Relaxed surfaces of LaPd4Te2 (P42/mnm)

Miller indices refer to the conventional cell with roughly a = 8.2 Å, c = 4.2 Å. A slab's termination, or an adsorbate's site, needn't be the most stable one. Unless it was free, the lattice is the bulk crystal's, which may come from another functional.

A (211) slab (8 La, 32 Pd and 16 Te atoms), relaxed in r2SCAN with the first 26 atoms held:
56
Lattice="9.1731 0 0 -4.144 11.1352 0 0 0 25.8883" pbc="T T F"
Pd 4.333 1.241 10.709
Te 1.417 6.086 10.767
Te 6.003 5.699 11.135
Pd -0.934 7.327 11.254
Pd -1.621 10.211 11.418
La -0.593 3.682 11.554
La 1.921 9.249 11.554
Pd 5.463 8.287 11.69
Pd 8.92 0.037 11.854
Te 1.983 1.665 11.973
Te 6.569 1.278 12.341
Pd 3.653 6.123 12.399
Pd 5.037 3.497 12.508
Pd 0.877 6.509 13.38
Pd 2.261 3.884 13.489
Te -0.655 8.729 13.547
Te 3.931 8.341 13.915
Pd -3.006 9.969 14.034
Pd 0.451 1.719 14.198
La 3.993 0.757 14.334
La 6.508 6.325 14.334
Pd 3.391 10.93 14.47
Pd 6.848 2.68 14.634
Te -0.089 4.308 14.753
Te 4.497 3.92 15.121
Pd 1.581 8.765 15.179
Te 3.516 3.798 7.756
Te 7.908 3.162 7.987
Pd 4.746 1.449 8.085
Pd 1.011 4.418 8.678
La 1.606 1.399 8.842
Pd 2.234 9.71 8.783
Te -0.323 10.153 8.834
La 4.019 6.742 8.941
Pd 0.411 7.594 8.852
Pd -1.472 5.57 9.121
Pd -2.467 8.289 9.211
Te 4.712 9.998 9.393
Pd 5.753 3.519 9.635
Pd 7.331 1.195 9.718
Pd 3.094 3.912 10.515
Pd 2.82 6.094 15.373
Pd -1.416 8.811 16.171
Pd 0.161 6.488 16.253
Te 1.202 0.009 16.496
Pd 8.381 1.717 16.678
Pd 7.387 4.436 16.767
La 1.895 3.264 16.947
Pd 5.503 2.413 17.036
La 4.308 8.607 17.047
Pd 3.68 0.296 17.105
Te 2.093 10.989 17.054
Pd 4.903 5.589 17.21
Pd 1.168 8.557 17.804
Te -1.993 6.844 17.901
Te 2.398 6.208 18.132

A (221) slab (10 La, 40 Pd and 20 Te atoms), relaxed in r2SCAN with the first 19 atoms held:
70
Lattice="11.4139 0 0 5.7069 10.4209 0 0 0 27.2616" pbc="T T F"
Pd 4.252 1.932 11.636
Pd 7.162 1.932 11.636
Te 5.707 4.116 12.279
La 11.414 9.119 12.595
Te 11.414 3.702 12.911
Pd 9.959 5.886 13.555
Pd 12.869 5.886 13.555
Te 3.231 0.522 13.789
Te 8.183 0.522 13.789
La 11.414 0.522 13.789
Pd 2.573 3.143 13.765
Pd 8.84 3.143 13.765
Pd 8.28 8.323 13.812
Pd 14.547 8.323 13.812
Pd 4.252 5.58 14.023
Pd 7.162 5.58 14.023
Te 5.707 7.764 14.667
La 5.707 2.346 14.983
Te 11.414 7.35 15.299
Te 5.707 7.223 7.688
La 11.414 1.476 8.132
Te 2.381 3.751 8.702
Te 9.033 3.751 8.702
Pd 7.18 9.057 9.031
Pd 15.647 9.057 9.031
La 5.707 3.851 9.14
Pd 3.692 6.228 9.102
Pd 7.722 6.228 9.102
Pd 2.911 1.163 9.163
Pd 8.503 1.163 9.163
Te 5.707 0.649 9.476
Pd 10.002 8.865 9.664
Pd 12.826 8.865 9.664
La 11.414 5.442 10.267
Te 11.414 0.074 10.727
Pd 1.43 2.316 11.153
Pd 9.984 2.316 11.153
Pd 3.069 4.572 11.299
Pd 8.345 4.572 11.299
La 5.707 7.277 11.327
Te 8.908 7.227 11.386
Te 13.919 7.227 11.386
Pd 8.238 9.978 11.468
Pd 14.59 9.978 11.468
Pd 10.007 9.587 15.907
Pd 12.821 9.587 15.907
Pd 2.165 1.487 16.039
Pd 9.249 1.487 16.039
La 11.414 3.998 16.249
Te 3.183 4.252 16.151
Te 8.23 4.252 16.151
Pd 8.765 6.892 16.176
Pd 14.063 6.892 16.176
Pd 7.165 9.196 16.334
Pd 15.662 9.196 16.334
La 5.707 6.087 17.341
Te 11.414 0.561 17.693
Pd 4.262 2.557 17.771
Pd 7.152 2.557 17.771
Te 5.707 0.407 18.071
Pd 8.715 10.352 18.278
Pd 14.113 10.352 18.278
Pd 1.46 2.616 18.438
Pd 9.954 2.616 18.438
Pd 9.391 5.308 18.421
Pd 13.437 5.308 18.421
La 11.414 7.667 18.435
Te 8.154 7.75 18.702
Te 14.674 7.75 18.702
Te 11.414 4.393 19.879

A (001) slab (6 La, 24 Pd and 12 Te atoms), relaxed in r2SCAN:
42
Lattice="8.0708 0 0 0 8.0708 0 0 0 26.5391" pbc="T T F"
Te 6.286 1.785 7.597
Te 1.785 6.286 7.597
La 4.035 4.035 8.014
Pd 2.762 0.698 8.086
Pd 0.698 2.762 8.086
Pd 7.372 5.308 8.086
Pd 5.308 7.372 8.086
La 0 0 9.774
Pd 4.83 1.252 9.986
Pd 6.819 3.241 9.986
Pd 1.252 4.83 9.986
Pd 3.241 6.819 9.986
Te 2.33 2.33 10.064
Te 5.741 5.741 10.064
Te 6.32 1.751 12.146
Te 1.751 6.32 12.146
Pd 2.857 0.786 12.185
Pd 0.786 2.857 12.185
Pd 7.285 5.214 12.185
Pd 5.214 7.285 12.185
La 4.035 4.035 12.261
La 0 0 14.278
Pd 4.821 1.179 14.354
Te 2.284 2.284 14.393
Pd 6.892 3.249 14.354
Pd 1.179 4.821 14.354
Te 5.786 5.786 14.393
Pd 3.249 6.892 14.354
Te 6.366 1.705 16.475
Te 1.705 6.366 16.475
Pd 2.783 0.795 16.553
Pd 0.795 2.783 16.553
Pd 7.276 5.288 16.553
Pd 5.288 7.276 16.553
La 4.035 4.035 16.765
La 0 0 18.525
Pd 4.734 1.273 18.454
Pd 6.798 3.337 18.454
Pd 1.273 4.734 18.454
Pd 3.337 6.798 18.454
Te 2.251 2.251 18.942
Te 5.82 5.82 18.942

A (201) slab (8 La, 32 Pd and 16 Te atoms), relaxed in r2SCAN with the first 22 atoms held:
56
Lattice="8.0708 0 0 0 11.8813 0 0 0 27.2244" pbc="T T F"
La 4.035 0.458 11.391
Te 2.285 3.247 11.587
Pd 2.848 5.862 11.972
Pd 3.244 8.805 12.001
Pd 6.884 2.595 12.291
Pd 7.28 11.533 12.262
Te 6.32 5.21 12.676
La 0 7.999 12.872
Te 1.751 10.787 13.068
Pd 1.187 1.521 13.452
Pd 0.791 4.464 13.481
Pd 4.826 7.192 13.743
Pd 5.222 10.136 13.772
Te 5.786 0.869 14.157
La 4.035 3.658 14.353
Te 2.285 6.446 14.549
Pd 2.848 9.061 14.933
Pd 3.244 0.123 14.962
Pd 7.28 2.851 15.224
Pd 6.884 5.795 15.253
Te 6.32 8.409 15.637
La 0 11.198 15.833
Te 5.713 6.576 8.028
Te 1.963 0.159 8.333
Pd 5.43 4.002 8.319
Pd 4.562 0.427 8.563
La 4.17 9.352 8.652
Pd 2.999 2.637 9.148
Pd 3.238 5.504 9.256
Pd 7.353 8.126 9.546
Pd 6.922 11.149 9.48
Te 6.498 1.938 9.552
La 8.031 4.842 9.9
Te 1.822 7.628 9.957
Pd 1.398 10.299 10.376
Pd 0.898 1.214 10.577
Pd 5.191 6.855 10.777
Pd 4.804 3.861 10.953
Te 5.836 9.49 11.273
Te 1.801 2.166 15.951
Pd 0.769 7.796 16.272
Pd 1.156 4.801 16.447
Pd 4.934 10.442 16.648
Pd 5.433 1.357 16.848
Te 5.858 4.029 17.267
La 3.996 6.814 17.325
Pd 2.887 0.507 17.744
Pd 3.317 3.53 17.678
Te 2.462 9.718 17.672
Pd 7.273 6.152 17.968
Pd 7.034 9.019 18.076
La 0.135 2.304 18.573
Pd 0.527 11.229 18.661
Pd 1.394 7.654 18.905
Te 5.999 11.497 18.892
Te 1.677 5.08 19.197

A (101) slab (6 La, 24 Pd and 12 Te atoms), relaxed in r2SCAN:
42
Lattice="8.0708 0 0 0 9.1731 0 0 0 27.1474" pbc="T T F"
La 4.088 6.025 8.235
Te 1.877 8.489 8.622
Te 2.021 3.622 8.69
Pd 4.49 8.77 8.944
Pd 7.58 4.486 9.01
Pd 5.102 2.87 9.596
Pd 6.89 7.316 9.582
Pd 1.624 6.149 9.894
Pd 2.721 1.425 10.154
Te 6.48 0.653 10.295
Te 5.728 5.179 10.661
Pd 3.094 4.04 11.167
Pd 0.94 8.603 11.163
La 0.058 3.095 11.525
La 4.031 7.862 11.701
Pd 4.725 1.927 12.228
Pd 7.324 6.592 12.35
Te 1.769 5.724 12.682
Te 2.216 1.161 12.837
Pd 6.841 0.195 12.985
Pd 5.151 4.786 13.177
Pd 1.115 8.088 13.97
Pd 2.806 3.507 14.162
Te 6.252 2.54 14.31
Te 5.805 7.151 14.466
Pd 3.288 6.283 14.797
Pd 0.689 1.775 14.919
La 8.066 5.013 15.447
La 4.093 0.607 15.623
Pd 4.976 4.272 15.984
Pd 7.129 8.834 15.981
Te 1.693 7.695 16.487
Te 2.444 3.049 16.853
Pd 6.757 2.276 16.994
Pd 5.66 6.726 17.253
Pd 1.067 0.831 17.551
Pd 2.855 5.559 17.566
Pd 3.545 8.388 18.137
Pd 0.455 4.104 18.204
Te 6.056 0.08 18.458
Te 5.912 4.386 18.525
La 0.053 6.85 18.913

A (111) slab (6 La, 24 Pd and 12 Te atoms), relaxed in r2SCAN with the first 17 atoms held:
42
Lattice="9.1731 0 0 2.072 8.936 0 0 0 25.8633" pbc="T T F"
Pd 7.797 0.765 11.114
Pd 2.506 7.423 11.114
La 8.137 6.466 11.284
Pd 6.405 3.232 11.454
Pd 4.595 5.51 11.454
Pd 5.021 0.703 12.168
Pd 1.819 4.732 12.168
Te 4.055 3.222 12.787
La 1.479 1.175 13.017
Te 8.641 3.705 13.017
Te 5.561 7.581 13.017
Te 10.147 8.064 13.246
Pd 7.109 1.647 13.866
Pd 3.21 6.554 13.866
Pd 9.607 5.776 14.579
Pd 7.797 8.054 14.579
La 6.065 4.82 14.749
Te 6.059 4.815 7.56
La 10.102 8.028 8.35
Pd 8.491 5.045 8.555
Pd 6.833 7.132 8.555
Pd 6.927 2.641 8.889
Pd 4.138 6.151 8.889
Te 5.493 0.447 9.537
Te 1.677 5.25 9.537
Te 1.105 0.878 9.58
La 3.936 3.127 9.641
Pd 9.222 3.145 10.511
Pd 5.147 8.274 10.511
Pd 4.326 1.59 14.835
Pd 2.526 3.855 14.835
Pd 9.19 2.682 15.505
Pd 4.689 8.347 15.505
La 10.833 8.609 16.296
Te 6.599 2.012 16.514
Te 3.451 5.974 16.514
Te 2.302 1.83 16.618
Pd 4.928 0.052 17.031
Pd 1.164 4.789 17.031
Te 8.447 6.713 17.024
Pd 7.582 4.274 17.25
Pd 5.876 6.42 17.25
